Relaxed structures from a DFT study of an adlayer of Cp on Si-terminated TaSi2(10-12)

They can include metastable forms and reference structures, such as a clean host or a free molecule. Learned potentials proposed many of the starting structures, and made any amorphous part.

A slab (C50H50Si80Ta36), relaxed in rev-vdW-DF2 with the first 60 atoms held:
216
Lattice="14.3049 0 0 -1.4219 14.2341 0 0 0 25" pbc="T T F"
Si 10.787 1.638 6
Si 6.519 2.264 6.038
Si -0.297 5.197 6
Si 9.74 5.822 6.038
Si 2.923 8.755 6
Si 12.961 9.381 6.038
Si 6.144 12.314 6
Si 1.877 12.939 6.038
Si 13.721 0.529 6.488
Si 2.636 4.087 6.488
Si 5.857 7.646 6.488
Si 9.078 11.204 6.488
Ta 8.317 0.564 6.88
Si 4.068 1.101 6.86
Ta 11.538 4.123 6.88
Si 7.289 4.66 6.86
Ta 0.454 7.681 6.88
Si 10.509 8.218 6.86
Ta 3.675 11.24 6.88
Si -0.575 11.777 6.86
Ta 0.257 3.004 7.31
Ta 3.478 6.563 7.31
Ta 6.698 10.121 7.31
Ta 9.919 13.68 7.31
Ta 1.67 0.107 7.74
Ta 4.891 3.665 7.74
Ta 8.112 7.224 7.74
Ta 11.332 10.782 7.74
Si 9.069 3.049 7.759
Si 12.289 6.607 7.759
Si 1.205 10.166 7.759
Si 4.426 13.724 7.759
Si 12.182 1.921 8.132
Si 1.098 5.48 8.132
Si 4.319 9.038 8.132
Si 7.539 12.597 8.132
Si 6.761 2.045 8.581
Si 2.493 2.671 8.62
Si 9.981 5.604 8.581
Si 5.714 6.229 8.62
Si 13.202 9.162 8.581
Si 8.935 9.788 8.62
Si 2.118 12.721 8.581
Si 12.156 13.346 8.62
Si 9.695 0.936 9.069
Si 12.915 4.494 9.069
Si 1.831 8.053 9.069
Si 5.052 11.611 9.069
Si 0.042 1.508 9.442
Si 3.263 5.067 9.442
Si 6.483 8.625 9.442
Si 9.704 12.184 9.442
Ta 4.291 0.971 9.461
Ta 7.512 4.53 9.461
Ta 10.733 8.088 9.461
Ta -0.351 11.647 9.461
Ta 10.536 3.411 9.891
Ta -0.548 6.97 9.891
Ta 2.672 10.528 9.891
Ta 5.893 14.087 9.891
Ta 11.954 0.52 10.294
Si 5.045 3.443 10.308
Si 8.267 7.018 10.303
Ta 4.093 7.62 10.281
Si 11.467 10.555 10.312
Si 0.409 14.155 10.308
Ta 0.87 4.099 10.363
Ta 7.316 11.22 10.377
Si 8.16 2.308 10.718
Si 11.372 5.898 10.664
Si 0.299 9.404 10.71
Si 3.486 13.009 10.671
Si 1.704 6.654 11.123
Si 8.166 13.788 11.091
Si 2.683 2.478 11.187
Si 12.82 3.113 11.177
Si 4.94 10.215 11.161
Si 12.373 13.13 11.183
Si 5.951 6.005 11.272
Si 9.092 9.614 11.375
Si 0.994 12.038 11.718
Si 5.668 1.343 11.84
Si 8.789 4.896 11.784
Si 12.108 8.498 11.854
Ta 3.544 5.017 11.957
Ta 6.689 8.521 12.015
Ta 9.986 12.139 11.975
Ta 0.291 1.44 12.052
Si 10.428 1.87 12.141
Si 13.501 5.443 12.101
Si 2.529 8.972 12.055
Si 5.577 12.599 12.072
Ta 9.763 7.316 12.348
Ta 3.291 0.241 12.391
Ta 12.992 10.909 12.379
Ta 6.496 3.737 12.458
Ta 11.093 4.418 12.71
Ta 3.253 11.51 12.734
Ta 8.039 0.758 12.806
Si 12.305 0.287 12.873
Si 4.37 7.481 12.857
Ta 0.152 7.906 12.851
Si 7.632 12.101 13.149
Si -0.504 13.422 13.132
Si 4.039 2.8 13.153
Si 1.284 4.799 13.189
Si 7.429 6.35 13.229
Si 10.645 9.974 13.273
Si 0.991 10.277 13.533
Si 8.83 3.161 13.603
Si 12.037 6.637 13.613
Si 4.074 13.772 13.626
Si 12.545 2.549 13.721
Si 4.781 9.69 13.779
C 1.254 2.166 14.015
Si 2.379 6.864 13.976
H 7.505 8.814 14.006
Si 8.84 13.998 14.03
C 6.738 9.6 14.242
C 2.748 1.902 14.372
H 2.942 0.792 14.545
H 0.726 1.458 14.692
C 0.984 3.549 14.657
C 7.367 10.92 14.662
C -0.663 11.157 14.731
C 6.833 4.108 14.755
H 8.445 10.753 14.878
C -0.87 12.66 14.905
H -0.06 3.689 14.988
C 6.906 5.625 14.959
H 5.911 6.072 15.111
H 9.347 7.507 15.095
H 11.634 8.865 15.095
C 10.654 9.373 15.15
H 12.394 12.947 15.122
H 0.374 7.864 15.198
H 12.882 10.494 15.153
H 5.844 13.778 15.231
H 5.973 3.731 15.34
C 8.164 3.616 15.395
H 13.198 5.651 15.41
C 5.795 9.184 15.368
C 0.704 10.884 15.369
C 4.775 14.036 15.419
H 6.294 2.056 15.512
C 12.741 6.657 15.478
H 11.454 1.597 15.638
C 9.558 8.471 15.571
C 12.348 2.242 15.688
C 2.925 2.665 15.653
C -0.586 7.742 15.732
H 5.688 8.136 15.654
C 1.943 3.578 15.793
H 8.126 2.63 15.88
C 2.666 6.722 15.928
H 0.807 9.963 15.945
C 6.672 11.253 15.945
H 8.613 12.614 15.932
C 0.178 13.096 15.87
C 6.036 1.142 16.025
H 4.149 4.995 15.995
C 8.95 13.666 15.984
H 11.258 4.181 16.084
C 7.843 5.811 16.098
C 1.074 12.107 16.082
H 1.728 6.188 16.181
C 10.643 10.441 16.171
H 11.349 11.262 16.201
H 13.91 0.69 16.257
H 3.757 2.507 16.334
C 8.572 4.695 16.312
H 4.175 12.04 16.321
H 0.252 14.106 16.28
H 8.401 0.541 16.432
C 13.48 1.668 16.445
C 12.067 3.519 16.38
C 3.862 5.965 16.391
C 5.872 10.247 16.358
H 6.827 12.167 16.516
C 4.215 13.116 16.451
H 1.858 4.243 16.65
C 11.785 6.766 16.599
C 9.407 0.286 16.748
H 10.912 6.133 16.729
H 7.929 6.729 16.672
H 1.967 8.757 16.724
C 8.947 8.992 16.677
H 1.947 12.184 16.721
H 11.061 13.108 16.651
C 2.713 7.969 16.751
C 13.356 8.405 16.878
C 10.148 13.651 16.866
H 9.316 4.563 17.099
C 9.627 10.211 17.052
H 8.091 8.588 17.213
C 5.486 1.017 17.264
H -0.439 9.248 17.343
H 5.303 10.244 17.286
C 13.845 2.535 17.431
C 12.972 3.694 17.387
C 4.489 6.666 17.375
C 12.171 7.788 17.418
C 3.816 13.847 17.526
C 3.763 7.901 17.611
C 9.986 0.688 17.912
H 5.393 6.356 17.9
H 9.364 10.84 17.903
C 11.316 0.126 17.997
H 5.256 1.833 17.95
H 13.037 4.559 18.048
H 0.351 2.39 18.144
H 11.661 8.113 18.323
H 4.014 8.64 18.371
H 3.367 13.453 18.438
H 9.52 1.324 18.665
H 12.01 0.276 18.823

A slab (C50H50Si80Ta36), relaxed in rev-vdW-DF2 with the first 60 atoms held:
216
Lattice="14.3049 0 0 -1.4219 14.2341 0 0 0 25" pbc="T T F"
Si 10.787 1.638 6
Si 6.519 2.264 6.038
Si -0.297 5.197 6
Si 9.74 5.822 6.038
Si 2.923 8.755 6
Si 12.961 9.381 6.038
Si 6.144 12.314 6
Si 1.877 12.939 6.038
Si 13.721 0.529 6.488
Si 2.636 4.087 6.488
Si 5.857 7.646 6.488
Si 9.078 11.204 6.488
Ta 8.317 0.564 6.88
Si 4.068 1.101 6.86
Ta 11.538 4.123 6.88
Si 7.289 4.66 6.86
Ta 0.454 7.681 6.88
Si 10.509 8.218 6.86
Ta 3.675 11.24 6.88
Si -0.575 11.777 6.86
Ta 0.257 3.004 7.31
Ta 3.478 6.563 7.31
Ta 6.698 10.121 7.31
Ta 9.919 13.68 7.31
Ta 1.67 0.107 7.74
Ta 4.891 3.665 7.74
Ta 8.112 7.224 7.74
Ta 11.332 10.782 7.74
Si 9.069 3.049 7.759
Si 12.289 6.607 7.759
Si 1.205 10.166 7.759
Si 4.426 13.724 7.759
Si 12.182 1.921 8.132
Si 1.098 5.48 8.132
Si 4.319 9.038 8.132
Si 7.539 12.597 8.132
Si 6.761 2.045 8.581
Si 2.493 2.671 8.62
Si 9.981 5.604 8.581
Si 5.714 6.229 8.62
Si 13.202 9.162 8.581
Si 8.935 9.788 8.62
Si 2.118 12.721 8.581
Si 12.156 13.346 8.62
Si 9.695 0.936 9.069
Si 12.915 4.494 9.069
Si 1.831 8.053 9.069
Si 5.052 11.611 9.069
Si 0.042 1.508 9.442
Si 3.263 5.067 9.442
Si 6.483 8.625 9.442
Si 9.704 12.184 9.442
Ta 4.291 0.971 9.461
Ta 7.512 4.53 9.461
Ta 10.733 8.088 9.461
Ta -0.351 11.647 9.461
Ta 10.536 3.411 9.891
Ta -0.548 6.97 9.891
Ta 2.672 10.528 9.891
Ta 5.893 14.087 9.891
Ta 11.946 0.511 10.301
Si 5.065 3.464 10.301
Ta 0.865 4.084 10.282
Si 8.265 7.021 10.295
Ta 4.083 7.628 10.301
Si 11.506 10.581 10.301
Ta 7.307 11.201 10.282
Si 0.401 14.138 10.295
Si 8.188 2.309 10.712
Si 11.407 5.885 10.678
Si 0.325 9.427 10.712
Si 3.544 13.002 10.678
Si 12.777 3.058 11.12
Si 4.914 10.175 11.12
Si 1.685 6.654 11.159
Si 8.126 13.771 11.159
Si 2.699 2.484 11.27
Si 5.901 6.072 11.324
Si 9.141 9.601 11.269
Si 12.343 13.189 11.324
Si 8.875 4.94 11.722
Si 1.011 12.057 11.722
Si 5.644 1.392 11.846
Si 12.086 8.509 11.846
Ta 0.324 1.456 11.929
Ta 6.766 8.573 11.929
Ta 3.489 4.991 11.969
Ta 9.93 12.108 11.969
Si 13.565 5.481 12.134
Si 5.702 12.598 12.134
Ta 3.289 0.234 12.333
Si 10.419 1.849 12.28
Ta 6.527 3.822 12.345
Ta 9.73 7.351 12.333
Si 2.556 8.966 12.28
Ta 12.969 10.939 12.345
Ta 11.149 4.382 12.745
Ta 3.286 11.499 12.745
Ta 7.955 0.858 12.849
Ta 0.092 7.975 12.849
Si 1.056 3.969 12.887
Si 7.497 11.086 12.887
Si 12.223 0.241 13.021
Si 4.36 7.358 13.021
Si 4.185 2.833 13.269
Si 7.29 6.429 13.323
Si 10.626 9.95 13.269
Si -0.573 13.546 13.323
Si 8.809 3.247 13.52
Si 0.945 10.364 13.52
Si 12.033 6.649 13.61
Si 4.169 13.766 13.61
Si 13.145 2.821 13.665
Si 5.282 9.938 13.665
Si 1.914 6.226 13.77
Si 8.356 13.343 13.769
H 10.986 4.349 14.766
H 3.123 11.466 14.766
C 12.841 0.304 14.852
C 4.978 7.421 14.852
H 5.012 1.453 15.042
C 9.883 4.014 14.985
H 11.453 8.57 15.042
C 2.02 11.131 14.985
H 8.305 0.681 15.136
C 6.308 6.649 15.063
H 0.441 7.799 15.137
C 12.75 13.765 15.063
C 4.528 2.439 15.157
H 13.372 5.555 15.203
C 10.969 9.556 15.157
H 5.508 12.672 15.203
C 13.104 1.754 15.338
H 9.074 6.099 15.268
C 5.24 8.871 15.338
H 1.21 13.215 15.269
H 6.439 3.657 15.367
H 6.115 5.641 15.442
C 12.86 6.509 15.411
H 12.881 10.774 15.367
H 12.557 12.758 15.441
C 4.996 13.626 15.411
H 3.15 5.133 15.498
H 4.231 6.944 15.493
H 9.591 12.25 15.498
H 10.672 14.06 15.493
C 7.311 0.555 15.607
H 0.803 3.917 15.587
C -0.552 7.672 15.607
H 7.244 11.035 15.588
C 9.172 5.101 15.69
C 2.211 5.684 15.699
C 1.308 12.217 15.691
C 8.653 12.801 15.699
H 10.331 1.925 15.771
C 5.448 3.432 15.766
H 2.467 9.041 15.769
C 11.89 10.549 15.766
H 2.528 1.741 15.95
H 12.26 2.174 15.908
H 8.969 8.859 15.95
H 4.397 9.291 15.908
C 0.578 0.394 16.048
C 9.938 2.914 15.981
C 7.02 7.512 16.048
C 2.075 10.03 15.981
C 3.398 2.368 16.107
C 9.839 9.485 16.107
C 0.008 1.605 16.188
C 1.141 4.77 16.167
C 6.45 8.722 16.188
C 7.582 11.888 16.167
H 1.45 0.068 16.613
C 11.976 6.509 16.577
H 7.892 7.186 16.613
C 4.112 13.627 16.577
C 6.917 1.208 16.75
H 11.203 5.771 16.773
C 2.366 6.626 16.845
C 13.358 8.325 16.75
H 3.339 12.889 16.773
C 8.808 13.743 16.844
H 10.97 0.302 16.923
H 0.361 2.373 16.875
C 4.896 3.897 16.923
C 8.84 4.678 16.949
H 3.105 7.419 16.924
H 6.802 9.491 16.874
C 11.338 11.014 16.923
C 0.978 11.793 16.95
C 3.633 3.218 17.144
C 9.331 3.335 17.133
C 10.075 10.336 17.144
C 1.468 10.45 17.133
H 7.372 2.099 17.163
H -0.492 9.216 17.164
C 5.835 0.483 17.352
C 0.712 5.144 17.406
C 12.276 7.599 17.352
C 7.154 12.262 17.406
H 5.331 4.639 17.594
H 11.773 11.757 17.594
H 8.311 5.257 17.705
H 0.448 12.372 17.706
C 1.485 6.289 17.829
C 7.927 13.407 17.829
H 9.216 2.739 18.038
H 2.974 3.398 17.992
H -0.083 4.672 17.984
H 1.354 9.854 18.037
H 9.416 10.516 17.992
H 6.358 11.79 17.985
H 5.337 0.768 18.278
H 11.778 7.884 18.278
H 1.372 6.801 18.785
H 7.814 13.919 18.785

A slab (C50H50Si80Ta36), relaxed in rev-vdW-DF2 with the first 60 atoms held:
216
Lattice="14.3049 0 0 -1.4219 14.2341 0 0 0 25" pbc="T T F"
Si 10.787 1.638 6
Si 6.519 2.264 6.038
Si -0.297 5.197 6
Si 9.74 5.822 6.038
Si 2.923 8.755 6
Si 12.961 9.381 6.038
Si 6.144 12.314 6
Si 1.877 12.939 6.038
Si 13.721 0.529 6.488
Si 2.636 4.087 6.488
Si 5.857 7.646 6.488
Si 9.078 11.204 6.488
Ta 8.317 0.564 6.88
Si 4.068 1.101 6.86
Ta 11.538 4.123 6.88
Si 7.289 4.66 6.86
Ta 0.454 7.681 6.88
Si 10.509 8.218 6.86
Ta 3.675 11.24 6.88
Si -0.575 11.777 6.86
Ta 0.257 3.004 7.31
Ta 3.478 6.563 7.31
Ta 6.698 10.121 7.31
Ta 9.919 13.68 7.31
Ta 1.67 0.107 7.74
Ta 4.891 3.665 7.74
Ta 8.112 7.224 7.74
Ta 11.332 10.782 7.74
Si 9.069 3.049 7.759
Si 12.289 6.607 7.759
Si 1.205 10.166 7.759
Si 4.426 13.724 7.759
Si 12.182 1.921 8.132
Si 1.098 5.48 8.132
Si 4.319 9.038 8.132
Si 7.539 12.597 8.132
Si 6.761 2.045 8.581
Si 2.493 2.671 8.62
Si 9.981 5.604 8.581
Si 5.714 6.229 8.62
Si 13.202 9.162 8.581
Si 8.935 9.788 8.62
Si 2.118 12.721 8.581
Si 12.156 13.346 8.62
Si 9.695 0.936 9.069
Si 12.915 4.494 9.069
Si 1.831 8.053 9.069
Si 5.052 11.611 9.069
Si 0.042 1.508 9.442
Si 3.263 5.067 9.442
Si 6.483 8.625 9.442
Si 9.704 12.184 9.442
Ta 4.291 0.971 9.461
Ta 7.512 4.53 9.461
Ta 10.733 8.088 9.461
Ta -0.351 11.647 9.461
Ta 10.536 3.411 9.891
Ta -0.548 6.97 9.891
Ta 2.672 10.528 9.891
Ta 5.893 14.087 9.891
Ta 11.947 0.51 10.301
Si 5.064 3.464 10.301
Ta 0.865 4.084 10.281
Si 8.265 7.02 10.295
Ta 4.083 7.627 10.301
Si 11.506 10.581 10.301
Ta 7.307 11.201 10.281
Si 0.402 14.137 10.295
Si 8.188 2.31 10.711
Si 11.407 5.885 10.679
Si 0.325 9.427 10.711
Si 3.543 13.002 10.679
Si 12.777 3.057 11.12
Si 4.914 10.174 11.119
Si 1.685 6.653 11.159
Si 8.127 13.77 11.159
Si 2.699 2.483 11.27
Si 5.9 6.071 11.325
Si 9.14 9.6 11.27
Si 12.342 13.188 11.325
Si 8.875 4.939 11.722
Si 1.011 12.056 11.722
Si 5.643 1.392 11.848
Si 12.085 8.509 11.848
Ta 0.324 1.456 11.929
Ta 6.765 8.573 11.929
Ta 3.488 4.99 11.97
Ta 9.929 12.107 11.97
Si 13.565 5.479 12.134
Si 5.702 12.596 12.134
Ta 3.289 0.233 12.334
Si 10.422 1.847 12.278
Ta 6.527 3.821 12.346
Ta 9.731 7.35 12.334
Si 2.558 8.964 12.278
Ta 12.969 10.937 12.346
Ta 11.15 4.381 12.746
Ta 3.287 11.498 12.746
Ta 7.955 0.857 12.845
Ta 0.092 7.974 12.845
Si 1.057 3.967 12.887
Si 7.498 11.084 12.887
Si 12.223 0.238 13.024
Si 4.359 7.355 13.024
Si 4.182 2.832 13.272
Si 7.293 6.428 13.322
Si 10.624 9.949 13.271
Si -0.57 13.545 13.321
Si 8.81 3.243 13.516
Si 0.947 10.36 13.516
Si 12.034 6.648 13.61
Si 4.171 13.765 13.61
Si 13.145 2.816 13.665
Si 5.281 9.934 13.665
Si 1.911 6.227 13.771
Si 8.352 13.344 13.771
H 10.988 4.345 14.764
H 3.125 11.462 14.765
C 12.846 0.299 14.854
C 4.982 7.417 14.854
C 9.888 4.003 14.982
C 2.024 11.12 14.982
H 4.995 1.446 15.054
C 6.314 6.645 15.061
H 11.438 8.564 15.054
C 12.756 13.761 15.061
H 8.294 0.7 15.156
C 4.524 2.44 15.161
H 13.375 5.56 15.203
H 0.43 7.818 15.158
C 10.966 9.557 15.161
H 5.512 12.677 15.204
C 13.11 1.749 15.341
H 9.065 6.08 15.28
C 5.245 8.866 15.341
H 1.203 13.197 15.279
H 6.451 3.639 15.351
H 6.122 5.637 15.44
C 12.858 6.511 15.413
H 12.892 10.757 15.352
H 12.564 12.753 15.439
C 4.994 13.628 15.413
H 3.142 5.128 15.495
H 4.237 6.937 15.496
H 9.584 12.245 15.495
H 10.68 14.054 15.497
C 7.305 0.557 15.63
H 0.793 3.919 15.585
C -0.559 7.674 15.631
H 7.234 11.035 15.585
H 10.345 1.91 15.748
C 9.168 5.079 15.694
C 2.206 5.681 15.699
H 2.479 9.026 15.749
C 1.304 12.197 15.694
C 8.648 12.798 15.698
C 5.46 3.427 15.756
C 11.901 10.544 15.757
H 12.27 2.169 15.915
H 4.404 9.287 15.913
C 0.588 0.389 16.044
H 2.524 1.767 15.975
C 9.946 2.894 15.968
C 7.028 7.507 16.044
H 8.965 8.885 15.972
C 2.08 10.011 15.968
C 3.4 2.389 16.119
C 9.841 9.505 16.118
C 0.017 1.599 16.186
C 1.135 4.769 16.167
C 6.457 8.717 16.187
C 7.577 11.886 16.166
H 1.462 0.063 16.606
C 11.963 6.496 16.572
H 7.903 7.181 16.606
C 4.1 13.614 16.572
C 6.899 1.197 16.774
H 11.192 5.753 16.756
C 2.366 6.62 16.846
C 13.339 8.314 16.776
H 3.327 12.873 16.755
C 8.808 13.736 16.846
H 10.97 0.295 16.927
H 0.371 2.367 16.874
C 4.92 3.907 16.914
C 8.836 4.643 16.949
H 3.106 7.413 16.926
H 6.81 9.485 16.874
C 11.36 11.023 16.915
C 0.972 11.76 16.949
C 3.652 3.244 17.149
C 9.334 3.3 17.121
C 1.468 10.418 17.121
C 10.092 10.36 17.148
H 7.344 2.087 17.202
H -0.522 9.203 17.204
C 5.813 0.464 17.36
C 0.709 5.14 17.407
C 12.253 7.579 17.361
C 7.151 12.257 17.407
H 5.368 4.65 17.576
H 11.808 11.765 17.578
H 8.301 5.212 17.708
H 0.436 12.331 17.707
C 1.486 6.283 17.832
C 7.927 13.399 17.832
H 9.219 2.696 18.019
H 3.001 3.437 18
H -0.086 4.668 17.986
H 1.352 9.813 18.019
H 9.441 10.552 17.999
H 6.356 11.785 17.985
H 5.307 0.738 18.285
H 11.746 7.853 18.285
H 1.376 6.793 18.789
H 7.817 13.909 18.789

A slab (C50H50Si80Ta36), relaxed in rev-vdW-DF2 with the first 60 atoms held:
216
Lattice="14.3049 0 0 -1.4219 14.2341 0 0 0 25" pbc="T T F"
Si 10.787 1.638 6
Si 6.519 2.264 6.038
Si -0.297 5.197 6
Si 9.74 5.822 6.038
Si 2.923 8.755 6
Si 12.961 9.381 6.038
Si 6.144 12.314 6
Si 1.877 12.939 6.038
Si 13.721 0.529 6.488
Si 2.636 4.087 6.488
Si 5.857 7.646 6.488
Si 9.078 11.204 6.488
Ta 8.317 0.564 6.88
Si 4.068 1.101 6.86
Ta 11.538 4.123 6.88
Si 7.289 4.66 6.86
Ta 0.454 7.681 6.88
Si 10.509 8.218 6.86
Ta 3.675 11.24 6.88
Si -0.575 11.777 6.86
Ta 0.257 3.004 7.31
Ta 3.478 6.563 7.31
Ta 6.698 10.121 7.31
Ta 9.919 13.68 7.31
Ta 1.67 0.107 7.74
Ta 4.891 3.665 7.74
Ta 8.112 7.224 7.74
Ta 11.332 10.782 7.74
Si 9.069 3.049 7.759
Si 12.289 6.607 7.759
Si 1.205 10.166 7.759
Si 4.426 13.724 7.759
Si 12.182 1.921 8.132
Si 1.098 5.48 8.132
Si 4.319 9.038 8.132
Si 7.539 12.597 8.132
Si 6.761 2.045 8.581
Si 2.493 2.671 8.62
Si 9.981 5.604 8.581
Si 5.714 6.229 8.62
Si 13.202 9.162 8.581
Si 8.935 9.788 8.62
Si 2.118 12.721 8.581
Si 12.156 13.346 8.62
Si 9.695 0.936 9.069
Si 12.915 4.494 9.069
Si 1.831 8.053 9.069
Si 5.052 11.611 9.069
Si 0.042 1.508 9.442
Si 3.263 5.067 9.442
Si 6.483 8.625 9.442
Si 9.704 12.184 9.442
Ta 4.291 0.971 9.461
Ta 7.512 4.53 9.461
Ta 10.733 8.088 9.461
Ta -0.351 11.647 9.461
Ta 10.536 3.411 9.891
Ta -0.548 6.97 9.891
Ta 2.672 10.528 9.891
Ta 5.893 14.087 9.891
Ta 11.952 0.523 10.29
Si 5.064 3.453 10.332
Si 8.265 7.023 10.319
Ta 4.088 7.625 10.276
Si 11.465 10.559 10.316
Si 0.408 14.148 10.315
Ta 0.873 4.098 10.362
Ta 7.319 11.207 10.373
Si 8.166 2.317 10.723
Si 11.365 5.896 10.661
Si 0.293 9.409 10.707
Si 3.496 13.014 10.663
Si 1.697 6.665 11.131
Si 8.161 13.792 11.104
Si 2.675 2.457 11.165
Si 12.823 3.114 11.191
Si 4.941 10.224 11.159
Si 12.371 13.136 11.22
Si 5.925 6.004 11.276
Si 9.083 9.601 11.397
Si 8.82 4.877 11.726
Si 0.985 12.026 11.738
Si 5.69 1.359 11.836
Ta 3.513 5.014 11.944
Si 12.097 8.499 11.864
Ta 0.297 1.443 12.047
Ta 6.66 8.502 12.024
Ta 9.972 12.137 11.976
Si 10.419 1.868 12.103
Si 13.496 5.437 12.094
Si 2.499 8.998 12.066
Si 5.605 12.61 12.079
Ta 3.32 0.235 12.386
Ta 9.767 7.31 12.38
Ta 12.995 10.897 12.381
Ta 6.504 3.76 12.484
Ta 11.074 4.402 12.713
Ta 3.253 11.548 12.722
Ta 8.049 0.804 12.821
Si 4.32 7.506 12.847
Ta 0.145 7.92 12.849
Si 12.287 0.302 12.865
Si 4.014 2.775 13.109
Si -0.453 13.432 13.136
Si 1.27 4.801 13.195
Si 7.463 6.29 13.208
Si 7.637 12.036 13.154
Si 10.645 9.982 13.283
Si 8.913 3.183 13.576
Si 12.06 6.612 13.612
Si 1.005 10.298 13.602
Si 4.156 13.799 13.632
Si 4.742 9.725 13.734
Si 12.491 2.53 13.772
C 1.265 2.161 14.014
Si 2.354 6.859 14.006
Si 8.837 13.944 14.041
H 7.388 8.71 14.091
C 6.67 9.552 14.276
C 2.758 1.894 14.383
H 4.966 5.335 14.454
H 2.946 0.786 14.566
H 0.73 1.449 14.681
C 0.989 3.544 14.655
C 7.372 10.841 14.673
C -0.913 11.256 14.708
C 5.957 5.059 14.799
H 9.576 7.23 14.771
H 8.449 10.635 14.855
C -0.93 12.775 14.896
H -0.054 3.667 14.999
H 12.365 13.191 15.03
C 7.013 6.039 15.138
H 11.676 8.852 15.09
C 10.639 9.236 15.133
H 12.558 10.749 15.207
H 5.694 2.942 15.342
C 6.317 3.829 15.337
H 0.288 7.837 15.274
C 9.603 8.193 15.312
H 5.673 13.174 15.339
H 13.15 5.585 15.424
C 5.641 9.259 15.377
C 0.393 10.831 15.399
C 12.686 6.589 15.497
H 6.72 7.042 15.45
C 4.763 13.776 15.5
H 11.481 1.477 15.684
C 12.321 2.191 15.739
C 2.936 2.672 15.657
H 5.409 8.245 15.707
H 7.145 1.556 15.793
C 1.958 3.592 15.786
C -0.649 7.661 15.826
H 8.8 12.411 15.847
H 0.335 9.874 15.916
C 7.95 5.302 15.974
C 2.592 6.835 15.98
C 6.709 11.235 15.954
C 0.053 13.06 15.976
C 9.091 13.471 15.956
C 7.549 3.994 16.07
H 11.074 4.025 16.148
C 6.41 0.843 16.15
H 1.63 6.343 16.234
C 0.789 11.959 16.245
H 3.419 12.092 16.161
H 13.997 0.759 16.303
C 10.426 10.14 16.275
C 5.785 10.335 16.346
H 3.761 2.509 16.35
C 11.938 3.436 16.442
H 8.848 5.726 16.415
C 8.823 8.514 16.396
H 1.933 9 16.366
C 3.764 13.104 16.356
H 0.196 14.038 16.443
C 13.494 1.7 16.493
H 3.982 5.093 16.485
H 11.043 11.001 16.51
H 6.974 12.111 16.542
H 11.258 12.958 16.472
H 8.533 0.213 16.569
H 8.081 3.213 16.613
H 1.863 4.269 16.633
C 11.707 6.65 16.601
C 2.601 8.186 16.625
H 10.866 5.974 16.711
C 3.704 6.123 16.675
H 7.986 7.948 16.797
C 10.34 13.452 16.767
C 8.14 14.226 16.825
C 13.275 8.268 16.993
C 9.349 9.71 17
H 1.557 11.891 17.012
C 5.596 0.945 17.24
H 5.195 10.411 17.257
C 3.405 13.952 17.361
C 13.791 2.586 17.484
C 12.827 3.67 17.451
C 12.076 7.629 17.477
H -0.524 9.083 17.51
C 4.244 6.939 17.621
C 3.548 8.213 17.598
H 5.537 1.793 17.924
H 8.952 10.183 17.897
C 10.188 0.35 17.979
C 10.122 14.077 17.955
H 12.822 4.528 18.124
H 2.669 13.757 18.142
H 0.309 2.5 18.194
H 5.054 6.675 18.301
H 3.752 9.05 18.266
H 11.56 7.895 18.398
H 9.743 0.917 18.796
H 10.854 14.201 18.752
